Relaxed structures: P63/mmc Sr(0001) on Fm-3m PbF2(111)

1 cell of Sr(0001) on 1 of PbF2(111), with [1-210] along [10-1]; the film is strained by −2.5% and −2.5% in the plane and +0.3% along its normal. The learned potential PET-MAD placed the film on the substrate, for up to three pairs of terminations. DFT then relaxed up to 6 Å on each side of the interface, with the rest of the substrate held and the rest of the film rigid, and the same atoms of each slab alone.

The interface (F12Pb6Sr4), relaxed in r2SCAN+rVV10:
22
Lattice="4.1675 0 0 -2.0838 3.6092 0 0 0 44.8" pbc="T T F"
F -0.001 0.006 6.686
Pb 2.077 1.208 7.349
F -0.001 2.412 8.276
F 2.085 1.206 9.811
Pb -0.003 2.409 10.736
F 0 0 11.606
F 0 2.406 13.308
Pb 0 0 14.158
F 2.084 1.203 15.009
F 0 0 16.71
Pb 2.084 1.203 17.561
F 0 2.406 18.412
F 2.084 1.203 20.113
Pb 0 2.408 20.971
F 0.002 0.003 21.807
F -0.005 2.406 23.582
Pb 4.163 0.001 24.388
F 2.08 1.203 25.279
Sr 2.078 1.205 27.609
Sr 4.159 0.002 31.162
Sr 2.077 1.196 34.734
Sr 2.081 3.603 38.202

The strained slab of P63/mmc Sr(0001) alone (Sr4), relaxed in r2SCAN+rVV10:
4
Lattice="4.1675 0 0 -2.0838 3.6092 0 0 0 24" pbc="T T F"
Sr 2.066 1.192 6.769
Sr 2.064 3.602 10.235
Sr 2.056 1.191 13.763
Sr 2.06 3.597 17.231
